Relaxed structures: amorphous Zn66Hf25In9 oxide

A learned potential made each cell by melting and quenching, and DFT then relaxed it at 0 K.

A cell of the glass, with its volume free (Hf11In4O57Zn29), relaxed in r2SCAN+rVV10:
101
Lattice="10.7085 0 0 0 10.7085 0 0 0 10.7085" pbc="T T T"
O 4.866 7.751 0.006
O 3.193 5.041 0.147
Zn 1.673 6.181 0.175
O 9.489 1.352 0.345
Zn 9.463 7.406 0.33
Zn 8.006 2.501 0.365
O 0.368 3.957 0.444
Zn 6.677 8.583 0.612
O 1.274 0.131 0.653
O 2.537 2.446 1.045
Zn 8.732 10.484 1.15
Zn 1.059 8.918 1.252
Hf 3.204 0.567 1.42
In 0.391 1.855 1.546
Zn 7.574 4.902 1.53
O 9.197 6.001 1.728
O 9.827 8.903 1.669
O 5.193 0.618 1.774
Zn 3.401 4.178 1.816
Zn 4.208 8.016 1.797
O 1.124 6.732 1.997
Zn 5.725 2.428 2.1
O 2.907 9.417 2.247
O 7.579 3.036 2.307
Hf 0.094 4.875 2.299
O 6.113 8.494 2.395
O 8.077 0.138 2.962
O 10.197 3.127 3.012
O 4.636 3.644 3.144
O 2.012 4.634 3.193
O 6.89 5.709 3.215
Zn 6.239 10.36 3.194
O 10.533 0.745 3.374
O 2.602 1.009 3.409
Zn 8.617 6.635 3.527
O 3.706 7.183 3.468
In 9.889 9.52 3.678
Zn 5.7 7.126 3.809
Hf 8.63 1.95 3.935
Hf 1.826 6.704 3.916
Zn 6.531 4.013 4.185
O 10.468 5.814 4.238
O 1.179 8.624 4.229
Hf 2.827 9.923 4.312
O 8.54 8.256 4.483
O 4.932 10.005 4.543
Zn 0.968 1.821 4.595
O 6.629 1.827 4.558
In 3.299 3.818 4.866
O 8.47 3.773 5.009
O 0.961 3.492 5.644
O 2.746 5.824 5.573
O 9.376 1.255 5.708
O 5.295 4.211 5.75
O 1.48 0.268 5.794
O 5.585 7.349 5.75
Hf 9.789 4.884 6.01
O 3.475 2.092 6.112
O 3.346 9.233 6.247
In 5.611 2.141 6.346
Zn 8.581 7.856 6.344
Hf 5.535 9.371 6.412
Zn 3.719 7.259 6.504
Zn 6.298 5.623 6.578
O 8.186 6.007 6.578
Zn 10.397 10.594 6.577
O 0.208 6.395 7.029
O 7.428 9.373 7.135
Zn 1.791 5.402 7.208
Hf 2.847 0.456 7.3
O 10.005 8.829 7.255
O 4.918 0.338 7.436
Zn 8.767 2.149 7.381
Zn 1.039 2.894 7.476
O 6.976 2.532 7.829
O 9.944 3.744 7.822
O 5.065 8.325 8.138
O 2.73 6.994 8.254
O 9.576 0.592 8.363
O 2.461 4.096 8.372
O 1.901 9.617 8.393
O 5.649 5.387 8.503
Hf 0.668 7.846 8.479
O 1.716 1.547 8.63
Hf 8.513 9.646 8.82
Zn 3.834 5.345 9.069
Zn 6.537 3.782 9.208
Zn 6.226 7.069 9.162
Hf 3.562 8.734 9.45
Zn 0.477 0.246 9.574
Zn 9.81 4.625 9.608
O 10.693 6.372 9.791
O 10.2 9.031 9.762
O 7.826 7.784 9.887
Zn 2.075 3.322 10.09
O 3.921 10.569 10.212
Zn 5.674 0.703 10.341
O 8.03 4.4 10.376
O 7.297 10.306 10.378
O 1.972 8.054 10.464
O 6.027 2.544 10.681

A cell of the glass, with its volume free (Hf11In4O57Zn29), relaxed in r2SCAN+rVV10:
101
Lattice="10.6793 0 0 0 10.6793 0 0 0 10.6793" pbc="T T T"
O 0.12 5.186 0.013
Hf 8.387 0.746 0.347
O 3.954 8.807 0.338
Zn 0.907 2.717 0.39
Zn 6.024 3.813 0.422
O 1.847 0.649 0.63
O 1.441 8.658 0.594
O 4.893 5.405 0.844
O 9.963 2.036 0.921
O 2.456 6.363 0.874
O 7.276 2.369 0.981
O 7.016 7.72 0.975
O 4.475 2.673 1.235
Zn 3.16 4.43 1.219
O 6.656 10.616 1.482
In 9.009 7.845 1.627
O 9.391 10.057 1.594
Zn 3.344 1.153 1.703
Zn 0.637 10.151 1.723
Zn 8.757 3.265 1.898
Zn 0.207 5.315 2.026
Zn 6.026 6.406 2.005
Hf 2.924 7.941 2.103
O 8.949 5.086 2.248
Zn 5.917 1.601 2.286
O 1.507 3.873 2.369
O 0.072 7.216 2.556
Zn 6.378 9.085 2.648
O 4.82 7.93 2.927
O 4.291 0.285 3.071
O 1.811 9.33 3.127
Zn 8.831 0.207 3.404
O 7.941 7.694 3.446
O 9.196 2.109 3.556
Zn 0.42 2.638 3.578
O 2.42 6.731 3.622
O 6.09 5.477 3.729
Zn 8.134 5.743 3.846
O 6.323 2.214 4.123
Zn 2.283 4.907 4.16
O 7.2 10.106 4.277
Zn 2.752 10.585 4.343
Hf 0.726 7.843 4.431
O 9.962 9.571 4.399
Zn 5.325 3.873 4.519
Zn 5.556 0.45 4.723
O 1.354 1.285 4.667
Zn 5.097 6.947 4.662
O 3.509 3.663 4.954
O 0.761 3.894 5.057
In 8.057 2.793 5.25
Hf 8.237 8.558 5.279
O 8.867 4.742 5.396
O 9.759 7.122 5.452
O 3.871 0.692 5.766
O 1.469 6.538 5.928
O 6.773 7.308 5.872
O 1.556 9.168 5.856
In 0.067 0.065 6.024
Hf 2.27 2.568 6.189
O 6.473 4.015 6.223
O 4.086 7.446 6.205
O 8.992 1.377 6.421
Hf -0.001 5.188 6.464
Zn 7.493 5.628 6.554
O 6.109 9.939 6.862
O 9.112 9.386 7.045
Hf 2.421 7.842 7.185
O 1.617 4.129 7.333
Zn 5.57 8.111 7.28
O 1.045 1.299 7.393
Hf 4.572 0.415 7.638
Zn 5.464 3.231 7.573
O 3.652 2.307 7.727
In 7.798 0.238 7.837
O 9.605 4.027 7.942
O 6.207 1.556 8.143
Zn 10.155 2.206 8.056
O 3.484 9.423 8.12
O 0.057 6.385 8.248
O 8.007 6.511 8.238
Zn 9.892 8.178 8.251
Zn 2.835 4.606 8.683
O 1.132 8.738 8.78
O 2.705 6.588 8.901
Zn 6.244 5.588 9.044
O 4.822 4.275 9.071
O 5.608 7.411 9.068
O 9.17 1.055 9.235
Hf 9.216 5.299 9.429
Zn 7.415 7.966 9.738
O 7.347 9.934 9.73
O 4.174 0.502 9.795
Zn 3.943 2.435 9.861
Hf 2.515 9.845 9.939
Hf 1.036 6.954 10.13
O 7.522 4.691 10.217
O 9.544 7.482 10.237
O 2.386 3.511 10.277
Zn 4.199 6.835 10.286
Zn 5.575 9.943 10.667

A cell of the glass, with its volume free (Hf11In4O57Zn29), relaxed in r2SCAN+rVV10:
101
Lattice="10.8419 0 0 0 10.8419 0 0 0 10.8419" pbc="T T T"
O 7.525 7.255 0.195
Zn 6.108 8.635 0.175
Hf 0.11 0.042 0.276
O 3.824 1.018 0.344
Zn 3.305 9.926 0.269
O 7.461 10.124 0.326
Zn 10.598 4.706 0.424
O 6.836 2.118 0.573
O 9.341 1.231 0.771
Hf 2.281 2.353 0.826
In 7.043 5.359 0.872
O 9.979 9.305 1.092
O 10.36 6.433 1.271
O 3.888 3.494 1.353
O 0.957 3.698 1.465
O 8.743 4.253 1.479
O 1.314 0.783 1.696
Zn 4.138 5.4 1.693
In 5.165 1.914 1.831
O 3.137 9.098 2.009
Hf 8.111 9.613 2.146
Hf 8.356 2.319 2.173
O 6.234 8.851 2.226
Zn 10.573 8.003 2.407
O 5.983 5.604 2.59
Zn 9.673 5.457 2.879
O 2.934 6.032 2.987
Zn 4.723 9.815 2.996
O 7.871 0.461 3.078
O 8.629 7.869 3.135
Zn 0.607 3.14 3.231
O 6.623 2.869 3.254
O 4.807 0.756 3.489
Zn 6.26 7.312 3.483
Hf 2.771 7.909 3.56
Zn 1.319 0.22 3.652
O 9.534 2.725 3.761
O 0.776 7.782 3.891
O 1.686 1.978 4.206
Zn 6.56 4.54 4.229
O 0.336 4.843 4.272
O 4.68 8.249 4.299
O 10.49 10.236 4.318
Zn 6.432 1.214 4.382
O 8.497 5.264 4.482
Zn 2.221 5.252 4.687
O 2.348 9.748 4.794
Zn 8.811 7.189 4.941
O 5.972 6.17 5.296
Zn 9.333 0.441 5.482
Hf 9.799 3.925 5.508
O 2.689 7.024 5.607
Hf 0.568 8.879 5.634
O 3.218 3.914 5.663
O 7.34 0.665 5.915
O 7.768 8.466 5.928
Zn 1.935 2.517 5.978
Hf 4.549 7.333 6.203
O 6.536 3.685 6.436
O 10.283 7.277 6.35
Zn 3.249 10.264 6.445
O 9.549 2.147 6.507
Zn 6.612 9.888 6.583
Zn 7.22 5.666 6.722
O 10.037 9.884 6.846
O 0.532 3.95 6.937
O 4.891 9.149 6.958
In 4.612 3.963 7.092
O 8.985 4.93 7.135
Zn 7.407 2.107 7.235
O 1.245 1.437 7.438
O 1.76 9.13 7.351
O 3.935 0.839 7.506
Hf 8.753 8.46 7.717
O 4.657 6.007 7.78
In 0.11 5.869 7.89
Zn 0.616 10.534 8.084
O 7.408 6.969 8.166
Hf 10.586 2.524 8.379
O 7.71 9.991 8.465
Zn 2.833 1.805 8.698
Zn 5.031 10.629 8.74
O 6.269 1.34 8.862
O 8.58 2.474 8.881
O 3.918 3.491 9.041
Zn 8.397 4.437 8.958
O 1.825 6.316 8.986
O 10.201 7.693 9.033
Zn 1.57 8.17 9.116
O 10.09 0.478 9.292
Zn 5.971 6.508 9.32
O 10.357 4.391 9.419
Zn 3.449 5.489 9.465
O 6.726 4.592 9.791
Hf 7.962 0.719 9.87
Zn 5.665 2.913 9.882
O 4.686 9.218 9.948
O 1.282 2.094 9.964
O 1.526 9.79 10.143
O 4.703 6.142 10.798
Zn 9.404 7.515 10.757

A cell of the glass, with its volume free (Hf11In4O57Zn29), relaxed in r2SCAN+rVV10:
101
Lattice="10.7558 0 0 0 10.7558 0 0 0 10.7558" pbc="T T T"
O 8.092 0.841 0.088
O 4.845 4.923 0.305
Zn 1.737 3.04 0.441
In 0.855 7.474 0.48
O 9.472 7.877 0.636
Zn 6.755 4.779 0.696
O 5.442 10.725 0.656
O 4.654 8.172 0.856
O 10.57 10.583 0.995
Zn 10.089 4.663 1.119
O 2.275 1.182 1.233
Hf 6.459 1.511 1.311
O 0.01 2.869 1.45
Zn 9.486 1.402 1.465
O 2.039 8.954 1.513
Zn 6.356 9.011 1.483
O 8.347 5.453 1.652
Zn 4.225 4.274 2.049
O 0.2 6.198 2.086
O 2.366 3.703 2.245
Zn 3.814 0.54 2.345
O 4.933 2.136 2.554
Hf 9.056 7.295 2.644
O 7.88 1.731 2.672
O 3.483 6.149 2.729
Hf 3.664 8.143 2.738
Zn 0.729 9.931 2.736
O 7.526 8.604 2.889
Hf 1.283 2.058 3.011
O 6.034 4.576 3.045
Zn 1.699 5.38 3.034
O 4.871 9.823 3.043
O 10.398 0.923 3.534
Zn 7.908 4.629 3.46
O 10.386 8.528 3.533
O 2.306 0.413 3.764
O 9.333 3.574 4.098
Zn 5.514 2.94 4.223
O 5.155 7.635 4.204
Zn 5.026 5.79 4.274
O 8.51 6.341 4.349
O 2.396 8.484 4.32
Hf 8.649 1.652 4.566
Hf 6.283 9.298 4.574
O 1.436 2.92 4.78
O 1.173 5.584 4.924
Zn 0.801 7.462 4.884
O 8.022 10.486 4.946
Zn 9.752 9.65 5.087
O 4.308 4.2 5.168
O 6.953 2.472 5.406
Hf 2.864 10.075 5.563
In 10.535 4.106 5.705
O 4.909 10.401 5.67
Zn 2.519 4.389 5.846
Zn 0.966 1.386 5.91
O 0.689 10.223 5.981
O 10.015 7.92 6.134
O 6.978 8.295 6.148
O 9.87 1.937 6.233
Hf 8.333 6.742 6.352
O 2.869 1.115 6.742
O 6.575 5.415 6.76
Zn 7.531 3.576 6.886
Zn 4.948 4.325 7.025
O 9.16 4.965 7.004
Zn 4.914 0.979 7.128
O 2.638 8.891 7.129
O 1.192 3.717 7.315
O 3.412 5.341 7.659
Zn 3.256 7.241 7.67
In 0.466 8.81 7.678
Zn 7.572 9.407 7.689
O 1.089 6.784 7.903
O 5.331 2.684 8.027
Zn 9.804 1.322 8.134
Zn 2.132 2.11 8.214
O 8.16 7.509 8.256
O 9.29 10.159 8.274
O 8.385 2.667 8.425
Zn 6.332 6.467 8.415
O 6.133 10.655 8.432
Hf 1.53 5.136 8.817
O 4.85 7.586 8.911
Zn 8.994 4.448 8.985
O 0.748 1.124 9.209
Zn 6.993 1.603 9.19
O 2.694 3.37 9.616
Zn 4.645 3.487 9.728
O 7.416 5.399 9.71
O 0.602 8.99 9.749
O 3.333 10.288 9.654
Hf 5.102 9.466 9.804
O 10.604 4.806 9.958
Zn 8.189 7.096 10.178
O 2.253 6.202 10.43
O 7.129 8.822 10.416
In 9.12 9.792 10.382
Hf 1.592 10.627 10.542
Zn 4.105 6.61 10.628
O 6.301 2.863 10.687

A cell of the glass, with its volume free (Hf11In4O57Zn29), relaxed in r2SCAN+rVV10:
101
Lattice="10.6667 0 0 0 10.6667 0 0 0 10.6667" pbc="T T T"
O 0.427 3.737 0.002
O 3.094 7.652 0.028
Hf 1.689 0.776 0.052
O 3.64 10.463 0.083
O 8.276 5.077 0.197
Zn 9.405 9.264 0.243
O 5.691 6.363 0.298
O 5.575 3.458 0.408
Zn 10.135 5.433 0.48
O 2.852 4.811 0.755
Zn 1.254 7.951 0.777
Zn 6.471 1.885 0.921
In 9.519 2.259 0.944
O 0.83 9.797 0.945
O 2.931 2.292 1.052
Hf 7.478 6.851 1.058
Zn 4.025 6.378 1.255
O 8.949 0.141 1.414
O 9.443 7.671 1.491
Hf 1.491 3.765 1.871
Zn 4.283 10.376 1.928
O 0.653 1.707 1.958
O 6.796 8.364 2.233
O 6.056 0.679 2.277
O 10.377 4.648 2.374
O 1.478 6.847 2.359
Zn 7.557 10.065 2.515
O 8.334 2.848 2.633
O 4.031 8.725 2.825
In 10.516 10.496 2.792
Zn 3.773 2.506 2.878
O 7.29 5.682 2.884
Zn 10.397 7.333 3.096
O 4.086 6.138 3.175
O 5.355 3.363 3.413
O 3.528 0.714 3.539
Zn 6.84 2.098 3.571
Hf 8.804 4.533 3.697
Hf 2.701 7.59 3.744
O 2.208 3.596 3.762
Zn 5.715 8.316 3.806
O 0.992 9.098 3.844
Hf 5.618 5.25 4.078
O 8.792 10.272 4.104
O 9.788 6.259 4.53
Zn 2.249 10.442 4.676
Zn 4.901 0.671 4.915
O 9.991 3.589 5.141
Zn 0.847 4.861 5.163
O 5.924 9.764 5.169
O 7.261 4.444 5.263
O 2.045 6.388 5.336
O 5.661 7.001 5.332
O 6.905 1.639 5.442
Zn 2.812 2.919 5.548
O 3.106 8.847 5.473
O 4.574 4.524 5.762
O 1.684 1.188 5.887
Hf 7.81 10.41 5.854
Zn 10.597 1.946 6.015
Zn 9.425 7.401 6.003
O 4.392 1.951 6.246
Zn 1.708 8.048 6.541
Zn 4.84 8.713 6.514
Hf 6.003 3.264 6.612
O 7.871 8.482 6.594
Zn 7.04 6.494 6.676
O 9.572 0.415 6.765
O 1.781 4.086 6.882
Zn 9.074 4.148 6.902
In 3.273 5.578 6.937
O 8.876 5.97 7.35
O 0.007 8.095 7.287
Zn 2.617 0.934 7.561
O 4.073 10.317 7.698
O 10.175 2.763 7.801
O 7.699 2.981 7.771
O 7.111 0.249 7.866
O 6.2 5.208 7.921
O 2.892 7.424 7.975
Zn 0.026 9.837 8.048
Zn 5.366 0.941 8.12
O 5.399 8.309 8.498
Hf 8.887 1.329 8.605
O 5.198 2.784 8.576
Zn 7.356 8.977 8.581
Zn 0.999 3.377 8.753
Zn 9.589 7.036 8.807
O 1.734 10.107 8.938
O 3.638 5.075 8.975
O 2.502 2.106 9.149
Zn 5.285 6.463 9.109
O 9.103 9.968 9.157
Hf 3.518 9.047 9.254
In 7.027 4.048 9.565
Zn 2.202 6.155 9.668
O 10.552 1.275 9.914
O 8.043 7.699 9.902
O 0.42 6.705 10.023
Hf 3.837 3.39 10.131
O 7.878 2.12 10.277

A cell of the glass, with its volume free (Hf11In4O57Zn29), relaxed in r2SCAN+rVV10:
101
Lattice="10.7652 0 0 0 10.7652 0 0 0 10.7652" pbc="T T T"
O 4.105 1.419 0.107
O 2.852 4.17 0.063
Zn 5.932 2.24 0.16
O 5.888 4.127 0.221
Zn 1.462 5.786 0.196
Zn 4.195 7.927 0.194
O 0.324 8.372 0.337
O 6.118 8.393 0.339
O 8.706 2.96 0.397
Zn 5.562 10.284 0.354
O 8.286 6.333 0.555
O 9.817 0.672 0.885
Hf 4.331 5.197 1.036
Zn 3.025 10.752 0.961
O 0.163 4.724 1.062
O 6.845 0.799 1.177
O 2.881 6.763 1.207
O 8.689 8.976 1.235
Hf 10.543 9.676 1.806
O 1.505 10.697 1.943
Zn 9.316 5.43 1.999
Hf 7.335 7.725 1.982
O 4.492 9.991 2.129
O 5.681 6.411 2.197
In 9.01 1.984 2.342
Zn 1.817 7.261 2.724
O 4.075 4.386 2.794
Zn 0.655 4.142 2.884
Hf 6.014 0.197 3.156
O 9.403 3.832 3.225
O 8.581 6.705 3.307
O 0.391 8.441 3.27
O 7.068 9.202 3.36
O 10.029 0.392 3.576
Zn 1.262 0.644 3.749
O 1.398 2.611 3.656
Zn 3.352 2.912 3.772
O 0.933 5.818 3.847
O 7.634 1.314 3.877
O 4.807 1.618 3.907
Zn 3.769 9.135 3.88
Hf 5.272 5.703 4.085
O 3.347 7.27 4.101
O 6.661 4.388 4.537
In 10.057 7.356 4.68
Zn 8.586 4.464 4.885
O 5.277 10.096 4.942
O 2.424 10.309 4.868
Zn 6.487 2.536 4.999
O 5.917 7.223 5.183
O 3.908 4.803 5.322
Hf 9.126 0.72 5.407
Hf 2.299 6.039 5.443
In 7.077 8.946 5.531
O 2.889 2.283 5.684
Zn 1.044 2.846 5.718
O 9.248 9.109 5.692
Hf 3.906 0.586 5.984
O 8.49 2.687 5.982
O 9.215 5.828 6.148
O 0.83 7.364 6.228
O 0.097 1.244 6.258
O 7.609 0.017 6.542
O 1.173 4.632 6.494
Zn 1.793 9.102 6.459
O 5.478 1.914 6.553
Zn 4.173 3.418 6.617
Zn 4.82 7.815 6.782
O 3.28 6.789 7.041
O 3.723 9.476 6.981
Zn 7.845 6.428 7.492
O 6.648 7.931 7.54
Hf 10.751 5.84 7.704
Zn 9.577 9.125 7.685
Zn 6.418 0.793 7.839
O 3.219 1.157 8.014
In 8.501 3.089 8.014
O 0.723 9.691 8.041
Zn 0.57 0.906 8.194
O 3.929 3.99 8.401
O 7.353 4.831 8.512
O 9.452 7.258 8.46
O 9.503 1.391 8.745
Zn 3.132 5.864 8.673
O 10.056 4.318 8.761
Zn 3.784 10.215 8.765
Zn 5.569 4.82 9.06
O 1.345 6.494 9.14
O 5.696 10.34 9.171
O 7.032 1.985 9.261
Zn 6.794 8.691 9.27
O 8.549 9.634 9.339
Zn 1.366 8.578 9.532
Hf 3.039 2.531 9.589
O 1.147 2.133 9.661
O 4.583 6.303 9.898
Hf 8.435 0.676 10.232
O 3.05 9.326 10.276
Zn 10.558 3.279 10.437
Zn 9.323 7.832 10.378
Zn 7.825 4.624 10.581
